Relaxed structures from a DFT study of these cases:
- pseudomorphic Pd on Rh(110)
- Pd (Fm-3m)

They can include metastable forms and reference structures, such as a clean host or a free molecule. Learned potentials proposed many of the starting structures, and made any amorphous part.

Whole layers (PdRh11, net moment 1.7 μB), relaxed in r2SCAN+rVV10 with the first 3 atoms held:
12
Lattice="2.6787 0 0 0 3.7882 0 0 0 35.4" pbc="T T F"
Rh 0 0 2
Rh 1.339 1.894 3.339
Rh 0 0 4.679
Rh 1.339 1.894 6.034
Rh 0 0 7.352
Rh 1.339 1.894 8.693
Rh 0 0 10.04
Rh 1.339 1.894 11.371
Rh 0 0 12.693
Rh 1.339 1.894 14.043
Rh 0 0 15.353
Pd 1.339 1.894 16.722

Whole layers (PdRh11), relaxed in PBEsol with the first 3 atoms held:
12
Lattice="2.673 0 0 0 3.7802 0 0 0 35.3253" pbc="T T F"
Rh 0 0 1.996
Rh 1.337 1.89 3.332
Rh 0 0 4.669
Rh 1.337 1.89 6.017
Rh 0 0 7.33
Rh 1.337 1.89 8.67
Rh 0 0 10.012
Rh 1.337 1.89 11.344
Rh 0 0 12.665
Rh 1.337 1.89 14.007
Rh 0 0 15.318
Pd 1.337 1.89 16.669

Whole layers (PdRh11), relaxed in rev-vdW-DF2 with the first 3 atoms held:
12
Lattice="2.6953 0 0 0 3.8117 0 0 0 35.6195" pbc="T T F"
Rh 0 0 2.012
Rh 1.348 1.906 3.36
Rh 0 0 4.708
Rh 1.348 1.906 6.069
Rh 0 0 7.392
Rh 1.348 1.906 8.743
Rh 0 0 10.096
Rh 1.348 1.906 11.438
Rh 0 0 12.77
Rh 1.348 1.906 14.125
Rh 0 0 15.444
Pd 1.348 1.906 16.823

Whole layers (PdRh11), relaxed in RPBE with the first 3 atoms held:
12
Lattice="2.725 0 0 0 3.8538 0 0 0 36.0131" pbc="T T F"
Rh 0 0 2.035
Rh 1.363 1.927 3.397
Rh 0 0 4.76
Rh 1.363 1.927 6.138
Rh 0 0 7.473
Rh 1.363 1.927 8.838
Rh 0 0 10.209
Rh 1.363 1.927 11.564
Rh 0 0 12.909
Rh 1.363 1.927 14.282
Rh 0 0 15.609
Pd 1.363 1.927 17.018

Whole layers (Pd2Rh11), relaxed in PBEsol with the first 3 atoms held:
13
Lattice="2.673 0 0 0 3.7802 0 0 0 35.3253" pbc="T T F"
Rh 0 0 1.996
Rh 1.337 1.89 3.332
Rh 0 0 4.669
Rh 1.337 1.89 6.017
Rh 0 0 7.323
Rh 1.336 1.89 8.675
Rh 0 0 10.008
Rh 1.336 1.89 11.334
Rh 2.672 0 12.688
Rh 1.335 1.89 13.997
Rh 2.672 0 15.321
Pd 1.335 1.89 16.717
Pd 2.671 0 18.055

Whole layers (Pd2Rh11), relaxed in rev-vdW-DF2 with the first 3 atoms held:
13
Lattice="2.6953 0 0 0 3.8117 0 0 0 35.6195" pbc="T T F"
Rh 0 0 2.012
Rh 1.348 1.906 3.36
Rh 0 0 4.708
Rh 1.348 1.906 6.068
Rh 0 0 7.385
Rh 1.348 1.906 8.748
Rh 0 0 10.092
Rh 1.347 1.906 11.428
Rh 2.695 0 12.794
Rh 1.347 1.906 14.113
Rh 2.694 0 15.448
Pd 1.346 1.906 16.86
Pd 2.69 0 18.226

Whole layers (Pd2Rh11), relaxed in RPBE with the first 3 atoms held:
13
Lattice="2.725 0 0 0 3.8538 0 0 0 36.0131" pbc="T T F"
Rh 0 0 2.035
Rh 1.363 1.927 3.397
Rh 0 0 4.76
Rh 1.362 1.927 6.136
Rh 0 0 7.466
Rh 1.362 1.927 8.844
Rh 2.724 0 10.203
Rh 1.362 1.927 11.553
Rh 2.724 0 12.934
Rh 1.361 1.927 14.267
Rh 2.723 0 15.616
Pd 1.36 1.927 17.049
Pd 2.723 0 18.448

Whole layers (Pd2Rh11, net moment 1.5 μB), relaxed in r2SCAN+rVV10 with the first 3 atoms held:
13
Lattice="2.6787 0 0 0 3.7882 0 0 0 35.4" pbc="T T F"
Rh 0 0 2
Rh 1.339 1.894 3.339
Rh 0 0 4.679
Rh 1.339 1.894 6.033
Rh 2.678 0 7.343
Rh 1.338 1.894 8.699
Rh 2.676 0 10.034
Rh 1.336 1.894 11.36
Rh 2.675 0 12.718
Rh 1.335 1.894 14.03
Rh 2.673 0 15.356
Pd 1.334 1.894 16.762
Pd 2.672 0 18.119

Whole layers (Pd2Rh11, net moment 1.6 μB), relaxed in r2SCAN+rVV10 with the first 3 atoms held:
13
Lattice="2.6787 0 0 0 3.7882 0 0 0 35.4" pbc="T T F"
Rh 0 0 2
Rh 1.339 1.894 3.339
Rh 0 0 4.679
Rh 1.339 1.894 6.033
Rh 0 0 7.343
Rh 1.339 1.894 8.695
Rh 0 0 10.038
Rh 1.339 1.894 11.353
Rh 0 0 12.707
Rh 1.339 1.894 14.027
Rh 0 0 15.361
Pd 1.339 1.894 16.73
Pd 1.339 0 18.428

Whole layers (Pd2Rh11, net moment 1.4 μB), relaxed in r2SCAN+rVV10 with the first 3 atoms held:
13
Lattice="2.6787 0 0 0 3.7882 0 0 0 35.4" pbc="T T F"
Rh 0 0 2
Rh 1.339 1.894 3.339
Rh 0 0 4.679
Rh 1.339 1.894 6.034
Rh 0 0 7.341
Rh 1.339 1.894 8.699
Rh 0 0 10.031
Rh 1.339 1.894 11.354
Rh 0 0 12.699
Rh 1.339 1.894 14.065
Rh 0 0 15.31
Pd 0 1.894 16.98
Pd 1.339 0 18.278

Whole layers (Pd2Rh11, net moment 1.3 μB), relaxed in r2SCAN+rVV10 with the first 3 atoms held:
13
Lattice="2.6787 0 0 0 3.7882 0 0 0 35.4" pbc="T T F"
Rh 0 0 2
Rh 1.339 1.894 3.339
Rh 0 0 4.679
Rh 1.339 1.894 6.034
Rh 0 0 7.339
Rh 1.339 1.894 8.696
Rh 0 0 10.031
Rh 1.339 1.894 11.353
Rh 0 0 12.697
Rh 1.339 1.894 14.073
Rh 0 0 15.293
Pd 0 1.894 16.954
Pd 0 0 18.663

Whole layers (Pd3Rh11), relaxed in PBEsol with the first 3 atoms held:
14
Lattice="2.673 0 0 0 3.7802 0 0 0 35.3253" pbc="T T F"
Rh 0 0 1.996
Rh 1.337 1.89 3.332
Rh 0 0 4.669
Rh 1.337 1.89 6.019
Rh 0.001 0 7.324
Rh 1.338 1.89 8.672
Rh 0.002 0 10.014
Rh 1.339 1.89 11.333
Rh 0.003 0 12.678
Rh 1.34 1.89 14.01
Rh 0.005 0 15.309
Pd 1.342 1.89 16.708
Pd 0.006 0 18.138
Pd 1.342 1.89 19.474

Whole layers (Pd3Rh11), relaxed in rev-vdW-DF2 with the first 3 atoms held:
14
Lattice="2.6953 0 0 0 3.8117 0 0 0 35.6195" pbc="T T F"
Rh 0 0 2.012
Rh 1.348 1.906 3.36
Rh 0 0 4.708
Rh 1.348 1.906 6.071
Rh 0 0 7.385
Rh 1.348 1.906 8.745
Rh 0 0 10.098
Rh 1.348 1.906 11.427
Rh 0.001 0 12.784
Rh 1.349 1.906 14.128
Rh 0.001 0 15.437
Pd 1.349 1.906 16.854
Pd 0.002 0 18.299
Pd 1.349 1.906 19.666

Whole layers (Pd3Rh11), relaxed in RPBE with the first 3 atoms held:
14
Lattice="2.725 0 0 0 3.8538 0 0 0 36.0131" pbc="T T F"
Rh 0 0 2.035
Rh 1.363 1.927 3.397
Rh 0 0 4.76
Rh 1.362 1.927 6.14
Rh 0 0 7.466
Rh 1.362 1.927 8.842
Rh 2.725 0 10.211
Rh 1.362 1.927 11.552
Rh 2.724 0 12.926
Rh 1.362 1.927 14.285
Rh 2.724 0 15.605
Pd 1.361 1.927 17.05
Pd 2.724 0 18.524
Pd 1.361 1.927 19.924

Whole layers (Pd3Rh11, net moment 1.5 μB), relaxed in r2SCAN+rVV10 with the first 3 atoms held:
14
Lattice="2.6787 0 0 0 3.7882 0 0 0 35.4" pbc="T T F"
Rh 0 0 2
Rh 1.339 1.894 3.339
Rh 0 0 4.679
Rh 1.339 1.894 6.036
Rh 0 0 7.346
Rh 1.339 1.894 8.693
Rh 0 0 10.042
Rh 1.339 1.894 11.357
Rh 0 0 12.703
Rh 1.339 1.894 14.04
Rh 0 0 15.361
Pd 1.339 1.894 16.723
Pd 1.339 0 18.433
Pd 1.339 1.894 20.119

Whole layers (Pd3Rh11, net moment 2 μB), relaxed in r2SCAN+rVV10 with the first 3 atoms held:
14
Lattice="2.6787 0 0 0 3.7882 0 0 0 35.4" pbc="T T F"
Rh 0 0 2
Rh 1.339 1.894 3.339
Rh 0 0 4.679
Rh 1.339 1.894 6.035
Rh 0 0 7.342
Rh 1.339 1.894 8.695
Rh 0 0 10.04
Rh 1.34 1.894 11.358
Rh 0 0 12.708
Rh 1.34 1.894 14.043
Rh 0 0 15.344
Pd 1.34 1.894 16.755
Pd 0 0 18.192
Pd 1.34 1.894 19.548

Whole layers (Pd3Rh11, net moment 1.6 μB), relaxed in r2SCAN+rVV10 with the first 3 atoms held:
14
Lattice="2.6787 0 0 0 3.7882 0 0 0 35.4" pbc="T T F"
Rh 0 0 2
Rh 1.339 1.894 3.339
Rh 0 0 4.679
Rh 1.339 1.894 6.035
Rh 0 0 7.343
Rh 1.339 1.894 8.696
Rh 0 0 10.034
Rh 1.339 1.894 11.355
Rh 0 0 12.693
Rh 1.339 1.894 14.068
Rh 0 0 15.302
Pd 0 1.894 16.999
Pd 1.339 0 18.284
Pd 1.339 1.894 19.969

Whole layers (Pd3Rh11, net moment 1.3 μB), relaxed in r2SCAN+rVV10 with the first 3 atoms held:
14
Lattice="2.6787 0 0 0 3.7882 0 0 0 35.4" pbc="T T F"
Rh 0 0 2
Rh 1.339 1.894 3.339
Rh 0 0 4.679
Rh 1.339 1.894 6.037
Rh 0 0 7.342
Rh 1.339 1.894 8.695
Rh 0 0 10.037
Rh 1.339 1.894 11.356
Rh 0 0 12.695
Rh 1.339 1.894 14.073
Rh 0 0 15.291
Pd 0 1.894 16.964
Pd 0 0 18.726
Pd 1.339 1.894 19.911

Whole layers (Pd3Rh11, net moment 1.4 μB), relaxed in r2SCAN+rVV10 with the first 3 atoms held:
14
Lattice="2.6787 0 0 0 3.7882 0 0 0 35.4" pbc="T T F"
Rh 0 0 2
Rh 1.339 1.894 3.339
Rh 0 0 4.679
Rh 1.339 1.894 6.036
Rh 0 0 7.343
Rh 1.339 1.894 8.694
Rh 0 0 10.037
Rh 1.339 1.894 11.358
Rh 0 0 12.694
Rh 1.339 1.894 14.08
Rh 0 0 15.296
Pd 0 1.894 16.975
Pd 0 0 18.718
Pd 0 1.894 20.404

Whole layers (PdRh11, net moment 3.5 μB), relaxed in r2SCAN+rVV10 with the first 3 atoms held:
12
Lattice="2.6787 0 0 0 3.7882 0 0 0 35.4" pbc="T T F"
Rh 0 0 2
Rh 1.339 1.894 3.339
Rh 0 0 4.679
Rh 1.339 1.894 6.028
Rh 0 0 7.352
Rh 1.339 1.894 8.685
Rh 0 0 10.027
Rh 1.339 1.894 11.375
Rh 0 0 12.689
Rh 1.339 1.894 14.031
Pd 0 0 15.47
Rh 1.339 1.894 16.703

Whole layers (PdRh11), relaxed in PBEsol with the first 3 atoms held:
12
Lattice="2.673 0 0 0 3.7802 0 0 0 35.3253" pbc="T T F"
Rh 0 0 1.996
Rh 1.337 1.89 3.332
Rh 0 0 4.669
Rh 1.337 1.89 6.012
Rh 0 0 7.332
Rh 1.337 1.89 8.662
Rh 0 0 10.005
Rh 1.337 1.89 11.352
Rh 0 0 12.658
Rh 1.337 1.89 14.006
Pd 0 0 15.411
Rh 1.337 1.89 16.623

Whole layers (PdRh11), relaxed in rev-vdW-DF2 with the first 3 atoms held:
12
Lattice="2.6953 0 0 0 3.8117 0 0 0 35.6195" pbc="T T F"
Rh 0 0 2.012
Rh 1.348 1.906 3.36
Rh 0 0 4.708
Rh 1.348 1.906 6.064
Rh 0 0 7.394
Rh 1.348 1.906 8.734
Rh 0 0 10.09
Rh 1.348 1.906 11.448
Rh 0 0 12.764
Rh 1.348 1.906 14.123
Pd 0 0 15.542
Rh 1.348 1.906 16.772

Whole layers (PdRh11, net moment 0.4 μB), relaxed in RPBE with the first 3 atoms held:
12
Lattice="2.725 0 0 0 3.8538 0 0 0 36.0131" pbc="T T F"
Rh 0 0 2.035
Rh 1.363 1.927 3.397
Rh 0 0 4.76
Rh 1.363 1.927 6.133
Rh 0 0 7.476
Rh 1.363 1.927 8.83
Rh 0 0 10.201
Rh 1.363 1.927 11.575
Rh 0 0 12.903
Rh 1.363 1.927 14.279
Pd 0 0 15.72
Rh 1.363 1.927 16.962
